Relaxed structures: P21/m V2O5(001) on F-43m BeS(111)B

2 cells of V2O5(001) on 4 of BeS(111)B, with [1-10] along [10-1]; the film is strained by −3.1% and −4.6% in the plane and +6.0% along its normal. The learned potential PET-MAD placed the film on the substrate, for up to three pairs of terminations. DFT then relaxed up to 6 Å on each side of the interface, with the rest of the substrate held and the rest of the film rigid, and the same atoms of each slab alone.

The interface (32 Be, 60 O, 32 S and 24 V atoms), relaxed in r2SCAN+rVV10:
148
Lattice="6.8798 0 0 -3.4399 5.9581 0 0 0 57.6" pbc="T T F"
Be 1.721 1.104 6.525
Be 0.097 3.919 6.524
Be 3.347 3.92 6.525
S -0.061 1.952 6.61
S 3.503 1.951 6.609
S -1.717 4.966 6.63
S 1.722 5.04 6.609
Be -0.001 1.982 8.712
Be 3.446 1.982 8.711
Be 1.723 4.965 8.711
Be -1.718 4.963 8.8
S -0.001 0.001 9.445
S 3.446 0 9.445
S 5.162 2.973 9.445
S 1.723 2.977 9.451
Be 0 0 11.544
Be 3.44 0 11.544
Be -1.72 2.979 11.544
Be 1.72 2.979 11.544
S 1.72 0.993 12.246
S 5.16 0.993 12.246
S 0 3.972 12.246
S 3.44 3.972 12.246
Be 1.72 0.993 14.353
Be 5.16 0.993 14.353
Be 0 3.972 14.353
Be 3.44 3.972 14.353
S 0 1.986 15.055
S 3.44 1.986 15.055
S -1.72 4.965 15.055
S 1.72 4.965 15.055
Be 0 1.986 17.162
Be 3.44 1.986 17.162
Be -1.72 4.965 17.162
Be 1.72 4.965 17.162
S 0 0 17.864
S 3.44 0 17.864
S -1.72 2.979 17.864
S 1.72 2.979 17.864
Be 0 0 19.97
Be 3.44 0 19.97
Be -1.72 2.979 19.97
Be 1.72 2.979 19.97
S 1.72 0.993 20.672
S 5.16 0.993 20.672
S 0 3.972 20.672
S 3.44 3.972 20.672
Be 1.72 0.996 22.778
Be 5.162 0.982 22.792
Be 0.011 3.982 22.794
Be 3.429 3.984 22.792
S 0.001 1.988 23.442
S 3.444 1.99 23.432
S -1.719 4.968 23.442
S 1.721 4.968 23.573
Be 3.477 2.015 25.534
Be -0.034 2.013 25.551
Be -1.719 4.932 25.551
Be 1.719 4.973 25.771
S -1.719 2.984 26.227
S 0.067 0.043 26.341
S 3.378 0.053 26.329
S 1.729 2.909 26.325
Be 1.734 1.011 27.32
O 1.661 0.99 28.877
O -0.054 3.985 28.894
O 4.846 2.827 30.327
O 3.143 5.818 30.342
V -0.42 3.771 30.397
V 1.278 0.778 30.452
O 0.425 2.255 31.038
O -1.302 5.245 31.04
O 2.792 1.64 31.315
O 1.082 4.625 31.303
V 4.132 2.419 31.817
V 2.402 5.392 31.848
O 5.246 1.079 32.352
O 3.528 4.054 32.351
O 0.726 0.449 32.686
O -1.005 3.421 32.724
V 0.107 2.078 33.264
V -1.611 5.054 33.264
O 1.441 2.842 33.785
O -0.284 5.829 33.785
O 2.082 5.216 34.039
O 3.812 2.243 34.069
V 4.634 0.752 34.7
O -0.607 1.639 34.731
V 2.915 3.73 34.7
O -2.344 4.649 34.731
O 4.33 0.608 36.225
O 1.604 0.868 36.232
O 2.61 3.587 36.225
O -0.116 3.847 36.232
O 4.873 2.848 37.741
O 3.153 5.827 37.741
V 1.322 0.759 37.778
V -0.398 3.738 37.778
O 0.454 2.281 38.432
O -1.266 5.26 38.432
O 2.808 1.728 38.623
O 1.088 4.707 38.623
V 4.145 2.402 39.221
V 2.425 5.381 39.221
O 5.231 1.047 39.768
O 3.511 4.026 39.768
O 0.734 0.452 40.107
O -0.986 3.431 40.107
V 0.098 2.077 40.656
V -1.622 5.056 40.656
O 1.436 2.749 41.253
O -0.284 5.729 41.253
O 3.793 2.197 41.442
O 2.073 5.176 41.442
V 4.641 0.736 42.097
O -0.628 1.629 42.134
V 2.921 3.715 42.097
O -2.348 4.609 42.134
O 4.361 0.626 43.643
O 2.641 3.605 43.643
O 1.635 0.886 43.65
O -0.085 3.865 43.65
V 1.374 0.769 45.184
O 4.904 2.865 45.159
V -0.346 3.748 45.184
O 3.184 5.844 45.159
O 0.49 2.277 45.801
O -1.23 5.256 45.801
O 2.854 1.678 46.118
O 1.134 4.657 46.118
V 4.182 2.446 46.631
V 2.462 5.425 46.631
O 5.28 1.091 47.19
O 3.56 4.07 47.19
O 0.749 0.452 47.571
O -0.971 3.431 47.571
V 0.107 2.066 48.143
V -1.613 5.045 48.143
O 1.449 2.846 48.619
O -0.271 5.825 48.619
O 3.828 2.238 48.929
O 2.108 5.217 48.929
V 4.643 0.733 49.559
O -0.586 1.665 49.626
V 2.923 3.712 49.559
O -2.306 4.644 49.626
O 4.267 0.524 51.053
O 2.547 3.503 51.053

The strained slab of P21/m V2O5(001) alone (60 O and 24 V atoms), relaxed in r2SCAN+rVV10:
84
Lattice="6.8798 0 0 -3.4399 5.9581 0 0 0 35.84" pbc="T T F"
O 1.703 1.021 6.867
O -0.017 3.999 6.867
O 4.855 2.852 8.289
O 3.135 5.83 8.289
V 1.322 0.803 8.361
V -0.398 3.782 8.361
O 0.443 2.285 9.001
O -1.277 5.264 9.001
O 2.811 1.67 9.292
O 1.091 4.649 9.292
V 4.149 2.446 9.781
V 2.429 5.425 9.781
O 5.252 1.097 10.325
O 3.532 4.076 10.326
O 0.717 0.457 10.693
O -1.003 3.436 10.693
V 0.113 2.093 11.237
V -1.607 5.072 11.238
O 1.441 2.862 11.763
O -0.279 5.841 11.763
O 3.802 2.259 12.048
O 2.083 5.238 12.048
V 4.635 0.784 12.685
O -0.612 1.672 12.711
V 2.915 3.763 12.685
O -2.332 4.651 12.711
O 4.324 0.641 14.211
O 1.599 0.901 14.218
O 2.604 3.62 14.211
O -0.121 3.88 14.218
O 4.867 2.88 15.727
O 3.148 5.859 15.727
V 1.317 0.792 15.764
V -0.403 3.771 15.764
O 0.448 2.314 16.418
O -1.271 5.293 16.418
O 2.802 1.761 16.61
O 1.082 4.74 16.61
V 4.139 2.435 17.207
V 2.42 5.414 17.207
O 5.225 1.08 17.754
O 3.505 4.059 17.754
O 0.728 0.485 18.093
O -0.992 3.464 18.093
V 0.092 2.11 18.642
V -1.628 5.089 18.642
O 1.43 2.782 19.239
O -0.29 5.761 19.239
O 3.787 2.229 19.429
O 2.067 5.208 19.429
V 4.635 0.769 20.084
O -0.634 1.662 20.12
V 2.915 3.748 20.084
O -2.354 4.641 20.12
O 4.355 0.659 21.63
O 1.629 0.919 21.636
O 2.635 3.638 21.63
O -0.091 3.898 21.636
O 4.898 2.898 23.146
O 3.178 5.877 23.146
V 1.369 0.801 23.171
V -0.351 3.781 23.171
O 0.484 2.31 23.788
O -1.236 5.289 23.788
O 2.848 1.711 24.104
O 1.128 4.69 24.104
V 4.177 2.479 24.617
V 2.457 5.458 24.617
O 5.275 1.124 25.176
O 3.555 4.103 25.176
O 0.743 0.485 25.557
O -0.977 3.464 25.557
V 0.102 2.099 26.13
V -1.618 5.078 26.13
O 1.443 2.878 26.605
O -0.277 5.857 26.605
O 3.822 2.271 26.916
O 2.102 5.25 26.916
V 4.638 0.766 27.545
V 2.918 3.745 27.545
O -0.591 1.698 27.612
O -2.311 4.677 27.612
O 4.261 0.557 29.039
O 2.541 3.536 29.039

The interface (32 Be, 60 O, 32 S and 24 V atoms), relaxed in r2SCAN+rVV10:
148
Lattice="6.8798 0 0 -3.4399 5.9581 0 0 0 60.48" pbc="T T F"
S 3.459 2.033 6.805
Be 3.447 1.997 8.679
Be 0.004 2.036 9.405
Be -1.67 4.938 9.407
Be 1.678 4.935 9.405
S -3.435 5.955 9.619
S 3.445 0.038 9.676
S 1.755 2.959 9.69
S 5.135 2.96 9.688
Be -1.714 2.978 11.839
Be 1.723 2.978 11.839
Be 0.004 5.957 11.834
Be -3.437 5.956 11.857
S 1.722 0.99 12.496
S 5.165 0.99 12.496
S 0.005 3.972 12.508
S 3.444 3.972 12.498
Be 1.72 0.993 14.623
Be 5.16 0.993 14.623
Be 0 3.972 14.623
Be 3.44 3.972 14.623
S 0 1.986 15.325
S 3.44 1.986 15.325
S -1.72 4.965 15.325
S 1.72 4.965 15.325
Be 0 1.986 17.431
Be 3.44 1.986 17.431
Be -1.72 4.965 17.431
Be 1.72 4.965 17.431
S 0 0 18.133
S 3.44 0 18.133
S -1.72 2.979 18.133
S 1.72 2.979 18.133
Be 0 0 20.24
Be 3.44 0 20.24
Be -1.72 2.979 20.24
Be 1.72 2.979 20.24
S 1.72 0.993 20.942
S 5.16 0.993 20.942
S 0 3.972 20.942
S 3.44 3.972 20.942
Be 1.72 0.993 23.049
Be 5.16 0.993 23.049
Be 0 3.972 23.049
Be 3.44 3.972 23.049
S 0 1.986 23.751
S 3.44 1.986 23.751
S -1.72 4.965 23.751
S 1.72 4.965 23.751
Be 0.043 1.984 25.899
Be 3.392 2.011 25.869
Be 1.746 4.912 25.887
Be -1.741 4.974 25.892
S 0.016 5.936 26.535
S -1.713 2.986 26.566
S 1.714 2.974 26.561
S 3.436 5.948 26.574
Be 3.493 0.456 28.521
Be 4.799 2.788 28.582
Be 6.846 0.019 28.706
S 1.754 1.012 29.31
S 5.178 1.01 29.459
S 3.658 4.062 29.607
Be 2.166 2.807 30.127
O 1.347 3.037 31.428
O -0.192 5.412 31.469
O -0.582 1.682 32.921
O -2.301 4.567 32.941
V 1.041 2.571 32.978
V -0.65 5.47 32.961
O 1.881 1.076 33.246
O 0.143 4.008 33.741
O 4.237 0.461 33.864
O 2.512 3.39 33.919
V 5.575 1.217 34.406
V 3.852 4.186 34.42
O 4.967 2.842 34.959
O 3.246 5.829 34.951
O 0.482 2.174 35.284
O -1.294 5.236 35.304
V -0.176 3.836 35.824
V 1.501 0.833 35.979
O 2.854 1.619 36.43
O 1.144 4.599 36.382
O 5.233 1.014 36.666
O 3.516 4.006 36.674
V 4.332 2.508 37.313
O -0.909 3.399 37.291
V 2.592 5.477 37.314
O 0.8 0.431 37.432
O 4.021 2.359 38.84
O 1.296 2.619 38.846
O 2.301 5.338 38.84
O -0.424 5.598 38.846
O -0.595 1.619 40.356
V 1.014 2.51 40.392
O -2.315 4.598 40.356
V -0.706 5.489 40.392
O 1.866 1.053 41.047
O 0.146 4.032 41.047
O 4.219 0.5 41.238
O 2.499 3.479 41.238
V 5.557 1.174 41.836
V 3.837 4.153 41.836
O 4.922 2.798 42.382
O 3.203 5.777 42.382
O 0.425 2.203 42.721
O -1.294 5.182 42.721
V 1.509 0.849 43.27
V -0.211 3.828 43.27
O 2.848 1.521 43.867
O 1.128 4.5 43.867
O 5.204 0.969 44.057
O 3.484 3.947 44.057
O 0.783 0.401 44.749
V 4.332 2.487 44.712
O -0.937 3.38 44.749
V 2.612 5.466 44.712
O 4.052 2.377 46.258
O 1.326 2.637 46.265
O 2.332 5.356 46.258
O -0.393 5.616 46.265
O -0.564 1.637 47.774
V 1.066 2.519 47.799
O -2.284 4.616 47.774
V -0.654 5.499 47.799
O 1.901 1.049 48.416
O 0.181 4.028 48.416
O 4.265 0.45 48.732
O 2.545 3.429 48.732
V 5.594 1.218 49.246
V 3.874 4.197 49.246
O 4.972 2.842 49.805
O 3.252 5.821 49.805
O 0.441 2.203 50.186
O -1.279 5.182 50.186
V 1.519 0.838 50.758
V -0.201 3.817 50.758
O 2.86 1.617 51.234
O 1.14 4.596 51.234
O 5.239 1.009 51.544
O 3.519 3.988 51.544
O 0.826 0.436 52.24
V 4.335 2.484 52.173
O -0.894 3.416 52.24
V 2.615 5.463 52.173
O 3.958 2.275 53.667
O 2.238 5.254 53.667
